Relaxed structures: amorphous Co67Ta19Ni14

A learned potential made each cell by melting and quenching, and DFT then relaxed it at 0 K.

A cell of the glass, with its volume free (67 Co, 14 Ni and 19 Ta atoms), relaxed in r2SCAN:
100
Lattice="10.6743 0 0 0 10.6743 0 0 0 10.6743" pbc="T T T"
Ni 9.127 2.154 0.031
Co 4.031 8.615 0.122
Ni 7.608 4.021 0.151
Co 3.269 0.044 0.364
Co 1.339 6.155 0.583
Co 7.92 10.547 0.682
Co 6.079 5.621 0.926
Co 1.611 8.549 0.901
Co 4.59 3.605 1.08
Co 9.847 6.945 1.139
Ni 9.921 9.268 1.133
Co 6.892 1.993 1.152
Co 1.186 0.214 1.336
Co 2.819 2.09 1.264
Co 0.535 2.738 1.571
Co 7.73 8.022 1.587
Ta 5.753 10.039 1.564
Ni 8.142 5.625 1.887
Co 3.112 7.148 1.993
Co 8.799 3.257 2.132
Ta 9.61 0.902 2.166
Ni 5.392 7.684 2.184
Ta 2.281 4.477 2.28
Co 10.414 4.984 2.254
Co 4.758 1.517 2.43
Co 3.347 9.588 2.407
Co 4.602 5.489 2.786
Co 1.088 6.807 2.917
Ta 6.435 3.721 2.979
Co 7.129 0.861 3.225
Ta 0.721 9.348 3.356
Co 8.562 9.444 3.36
Co 9.497 7.231 3.477
Ta 2.107 1.429 3.665
Co 10.566 2.908 3.842
Co 3.909 3.319 3.793
Co 8.799 4.723 3.988
Ta 6.906 6.506 4.046
Co 6.334 9.026 4.071
Co 4.793 10.653 4.191
Co 0.554 4.965 4.445
Ta 4.012 7.686 4.408
Co 9.969 0.59 4.515
Co 8.367 2.343 4.568
Co 2.788 5.508 4.601
Co 2.8 9.755 4.703
Co 5.054 5.042 5.135
Co 1.413 7.487 5.128
Ta 5.576 2.046 5.245
Co 7.788 0.031 5.383
Ni 9.894 8.991 5.507
Co 7.253 4.25 5.647
Ta 9.668 6.395 5.792
Co 1.032 10.624 5.783
Co 7.671 8.325 5.852
Co 0.667 2.337 5.999
Ta 3.048 3.264 6.164
Co 9.51 3.774 6.244
Co 3.426 0.736 6.311
Co 5.59 7.312 6.322
Co 1.172 4.97 6.605
Co 9.645 0.77 6.833
Co 7.542 1.99 6.848
Ta 5.589 9.972 6.763
Co 7.549 5.997 7.131
Ta 2.573 9.01 7.076
Co 5.589 4.03 7.211
Ta 3.429 6.153 7.154
Ni 0.867 7.182 7.402
Co 0.071 9.465 7.681
Co 9.083 7.807 7.763
Ni 7.968 10.089 7.805
Co 1.39 0.941 7.874
Ni 5.043 1.821 7.873
Co 9.874 5.352 8.11
Co 9.723 2.475 8.346
Co 1.133 3.351 8.27
Co 6.876 7.963 8.264
Co 7.847 3.991 8.398
Co 4.584 8.078 8.502
Ni 3.609 4.13 8.568
Co 3.865 10.433 8.678
Co 5.809 5.804 8.822
Co 1.532 5.529 8.965
Ta 7.191 1.494 9.272
Co 3.022 1.898 9.252
Co 2.416 7.686 9.345
Ta 9.896 0.035 9.587
Ni 5.622 3.536 9.642
Ni 6.05 9.909 9.576
Co 1.642 9.974 9.616
Ta 10.617 7.632 9.667
Ni 8.198 6.24 9.799
Co 8.248 8.724 10
Co 0.888 1.808 10.175
Ta 10.196 4.46 10.441
Ni 5.007 1.378 10.522
Co 2.191 3.845 10.483
Ta 3.818 5.919 10.508
Co 6.111 7.616 10.465

A cell of the glass, with its volume free (67 Co, 14 Ni and 19 Ta atoms), relaxed in r2SCAN:
100
Lattice="10.6691 0 0 0 10.6691 0 0 0 10.6691" pbc="T T T"
Ni 1.966 4.526 0.238
Co 8.045 0.196 0.269
Co 2.741 1.945 0.472
Ta 0.1 2.764 0.507
Ni 3.41 8.05 0.634
Ta 5.425 1.334 0.748
Ni 9.585 7.025 0.731
Co 0.485 0.186 0.832
Co 6.519 4.072 0.945
Ni 4.817 6.026 1.031
Co 4.153 3.723 1.106
Co 8.827 4.732 1.168
Co 5.794 9.453 1.184
Co 8.118 2.41 1.272
Ni 1.024 8.457 1.5
Ta 2.849 10.32 1.679
Co 0.328 5.468 1.759
Ta 7.108 6.861 1.84
Ta 9.101 9.094 2.039
Co 9.617 0.99 2.342
Ta 2.625 6.354 2.329
Co 7.242 0.448 2.476
Co 1.962 3.809 2.48
Co 1.255 1.572 2.637
Co 4.799 7.954 2.692
Co 3.601 2.15 2.875
Co 6.084 2.493 2.893
Ni 10.161 3.402 2.886
Co 4.837 0.144 3.241
Co 7.705 4.336 3.165
Ta 5.234 4.91 3.203
Co 0.527 10.026 3.298
Co 9.189 6.019 3.382
Co 6.834 9.068 3.422
Co 0.278 7.555 3.552
Co 2.561 8.644 3.646
Co 8.389 2.211 3.954
Co 0.653 5.156 4.057
Co 6.466 6.899 4.329
Co 8.803 10.27 4.293
Co 8.756 7.974 4.497
Co 1.232 2.814 4.647
Co 4.024 6.815 4.612
Ta 2.445 0.409 4.662
Co 10.391 1.183 4.697
Ta 3.062 4.515 4.811
Co 4.908 9.144 4.821
Ni 4.744 2.703 4.864
Ta 6.652 0.848 5.034
Ni 9.417 4.17 5.239
Co 1.739 6.893 5.208
Co 6.969 3.584 5.253
Co 0.601 9.321 5.608
Co 7.064 9.062 5.85
Co 10.231 6.487 5.894
Co 5.338 5.048 5.957
Ni 4.427 0.567 6.085
Co 3.07 8.621 6.084
Ta 7.767 6.046 6.28
Co 9.061 0.162 6.502
Co 2.922 2.372 6.456
Co 5.269 7.443 6.459
Ta 0.995 4.351 6.651
Co 9.219 8.462 6.784
Co 3.222 6.162 6.9
Ta 0.748 1.295 7.037
Co 5.721 2.513 6.999
Ta 8.646 2.511 7.06
Co 6.685 0.391 7.496
Co 1.249 7.706 7.476
Co 4.89 9.537 7.526
Co 3.919 4.108 7.662
Co 2.477 10.144 7.695
Ni 7.01 4.194 7.835
Co 9.405 4.93 7.847
Co 0.071 9.764 8.068
Co 5.451 5.97 8.241
Ta 6.906 8.135 8.21
Ta 4.191 1.38 8.588
Ni 0.048 3.116 8.631
Co 8.443 10.009 8.629
Co 1.568 5.538 8.665
Ta 9.773 7.249 8.808
Ta 3.541 7.834 8.751
Co 2.375 3.1 9.012
Co 6.995 1.798 9.336
Ni 9.745 1.101 9.391
Co 1.506 0.89 9.452
Co 5.363 3.607 9.568
Co 6.109 10.128 9.639
Co 8.572 3.416 9.71
Co 3.754 5.426 9.695
Ta 7.455 5.736 9.816
Co 1.591 9.125 9.81
Ni 3.758 10.19 10.048
Co 10.355 5.087 10.071
Ni 5.568 7.665 10.266
Co 9.983 9.327 10.303
Co 1.344 6.894 10.503
Co 7.795 8.482 10.557

A cell of the glass, with its volume free (67 Co, 14 Ni and 19 Ta atoms), relaxed in r2SCAN:
100
Lattice="10.6687 0 0 0 10.6687 0 0 0 10.6687" pbc="T T T"
Co 6.416 5.892 0.019
Co 1.155 5.02 0.101
Ta 5.377 8.271 0.12
Co 9.279 9.791 0.061
Co 4.012 5.931 0.401
Ni 9.858 3.53 0.601
Co 3.075 3.781 0.589
Co 8.154 7.732 0.607
Co 2.8 9.016 0.568
Co 0.82 10.146 0.923
Co 4.156 1.5 1.046
Ta 6.776 0.346 1.214
Ta 1.286 2.036 1.253
Ni 9.534 1.039 1.408
Co 10.191 6.048 1.422
Co 1.938 6.833 1.442
Ta 5.517 3.764 1.491
Co 7.931 5.122 1.53
Ni 7.795 2.651 1.726
Ni 10.664 8.255 2.079
Co 4.591 10.006 2.086
Co 4.169 7.562 2.19
Ni 6.567 8.569 2.326
Co 1.18 4.322 2.429
Ni 8.68 9.621 2.44
Co 2.636 0.499 2.562
Co 3.42 5.263 2.597
Co 8.582 7.232 2.908
Co 3.338 2.803 2.991
Co 9.991 2.852 2.982
Co 0.32 0.093 3.095
Co 5.702 1.909 3.121
Ta 6.051 6.236 3.19
Co 9.416 5.081 3.315
Ta 2.299 8.8 3.26
Co 1.231 6.345 3.633
Ta 8.723 0.964 3.841
Co 6.453 10.509 3.819
Co 4.983 8.621 4.147
Ta 7.537 3.581 4.18
Ni 4.963 4.128 4.244
Co 10.326 8.918 4.262
Co 4.145 0.419 4.413
Ta 1.206 2.06 4.404
Co 2.482 4.392 4.582
Co 3.615 6.659 4.68
Ta 7.768 8.649 4.832
Co 0.125 4.231 4.874
Co 7.685 5.988 4.938
Ta 9.981 6.707 5.215
Co 2.031 10.529 5.164
Co 1.486 7.974 5.523
Ni 10.358 0.134 5.641
Co 5.759 1.817 5.58
Co 3.336 2.348 5.706
Co 7.77 0.585 6.029
Co 3.639 8.859 5.983
Co 5.724 9.976 6.016
Ni 9.651 2.306 6.129
Co 6.451 4.432 6.222
Co 1.52 5.753 6.239
Ta 5.769 7.088 6.355
Ta 3.99 4.736 6.61
Co 9.781 8.82 6.66
Co 1.327 3.562 6.894
Ta 9.313 4.639 6.886
Co 8.314 6.89 7.175
Co 1.536 9.483 7.184
Co 7.458 9.134 7.334
Ta 3.85 0.448 7.355
Co 2.999 7.141 7.368
Ta 1.125 1.222 7.526
Ta 7.455 2.635 7.642
Co 4.956 2.767 7.692
Co 0.337 7.292 7.851
Ta 9.157 0.211 8.077
Co 6.291 0.512 8.082
Co 5.222 8.925 8.166
Co 6.774 5.216 8.309
Co 0.622 5.166 8.533
Co 9.771 3.057 8.773
Co 4.698 6.519 8.847
Ni 2.93 4.745 8.852
Co 9.116 8.309 8.938
Co 3.061 8.999 8.88
Co 6.95 7.44 8.96
Co 0.58 9.523 9.207
Co 3.628 2.298 9.493
Co 1.387 2.997 9.466
Co 5.131 4.196 9.644
Ta 9.122 5.763 9.741
Ni 2.298 6.938 9.674
Co 7.165 9.761 9.679
Ni 2.293 0.464 9.877
Ni 10.642 1.104 9.935
Ni 8.26 1.428 10.044
Co 5.95 2.013 9.988
Co 4.685 10.58 10.009
Co 7.631 3.738 10.089
Co 0.214 7.66 10.478

A cell of the glass, with its volume free (67 Co, 14 Ni and 19 Ta atoms), relaxed in r2SCAN:
100
Lattice="10.6767 0 0 0 10.6767 0 0 0 10.6767" pbc="T T T"
Co 2.535 8.286 0.117
Co 3.978 1.564 0.244
Ta 9.112 5.9 0.225
Co 6.746 1.216 0.398
Co 1.621 2.211 0.435
Ni 3.419 6.048 0.538
Co 7.751 3.625 0.594
Co 1.585 10.343 0.709
Co 10.587 8.176 0.934
Ta 9.391 10.294 0.889
Ta 6.081 5.601 1.014
Co 7.952 7.846 1.271
Co 5.644 8.338 1.302
Co 1.453 4.854 1.357
Ta 10.16 3.505 1.634
Ta 3.642 3.679 1.703
Co 5.108 0.373 2.135
Co 0.284 1.203 2.104
Co 8.346 1.729 2.065
Co 3.471 9.281 2.1
Ni 7.29 10.084 2.131
Co 5.972 2.708 2.169
Ta 1.595 7.021 2.285
Ni 2.747 1.034 2.405
Co 9.791 6.323 2.477
Co 4.342 6.881 2.528
Ni 1.621 3.124 3.097
Ta 1.096 9.598 3.13
Ta 7.857 4.245 3.173
Co 6.883 6.669 3.24
Co 5.254 4.772 3.34
Ni 9.37 0.117 3.547
Ta 8.89 8.375 3.588
Co 2.863 5.303 3.745
Ta 5.721 8.882 3.817
Co 9.705 2.518 3.917
Ta 6.927 0.968 4.116
Co 3.886 2.622 4.113
Ta 0.117 4.83 4.105
Co 3.056 8.091 4.141
Ta 3.818 0.103 4.528
Ta 1.162 1.256 4.666
Co 0.519 7.347 4.723
Co 6.223 3.105 4.788
Co 8.72 6.112 4.761
Co 4.793 6.621 4.836
Co 6.629 5.301 5.38
Co 10.584 9.628 5.367
Co 2 4.057 5.559
Co 4.385 4.395 5.626
Co 6.958 7.689 5.618
Co 8.114 9.832 5.559
Co 9.456 1.084 5.774
Co 8.558 3.712 5.848
Co 2.126 9.332 5.899
Co 5.076 1.702 6.231
Ta 2.604 6.493 6.177
Co 4.373 8.562 6.211
Co 9.288 7.737 6.291
Co 5.988 10.173 6.318
Co 2.861 2.164 6.45
Co 0.114 3.054 6.353
Co 10.381 5.6 6.442
Co 7.412 1.36 6.906
Ni 1.05 0.476 7.126
Co 7.964 5.917 7.172
Co 3.725 0.08 7.31
Ni 0.786 7.751 7.303
Ta 6.165 3.682 7.426
Ta 5.389 6.596 7.466
Co 3.41 4.351 7.674
Ta 9.678 9.81 7.684
Co 7.457 8.561 7.769
Co 9.541 1.796 7.957
Co 1.141 5.082 8.052
Co 9.327 4.127 8.222
Ni 2.917 8.714 8.251
Co 5.33 9.231 8.402
Ta 1.314 2.515 8.541
Co 3.968 2.301 8.63
Ni 9.77 6.674 8.583
Co 5.805 0.862 8.7
Co 2.874 6.47 8.815
Ni 7.576 2.555 9.109
Ni 2.513 0.291 9.27
Co 8.201 0.276 9.259
Co 7.322 4.958 9.288
Co 0.733 8.741 9.446
Ni 0.155 0.388 9.534
Co 4.857 5.178 9.456
Co 6.921 7.207 9.689
Ni 8.918 8.544 9.775
Co 2.765 4.102 10.002
Co 4.659 7.625 9.963
Ni 0.24 4.174 10.064
Co 1.043 6.4 10.209
Co 5.545 3.16 10.266
Co 9.517 2.091 10.39
Co 6.745 9.573 10.359
Co 4.293 9.933 10.516
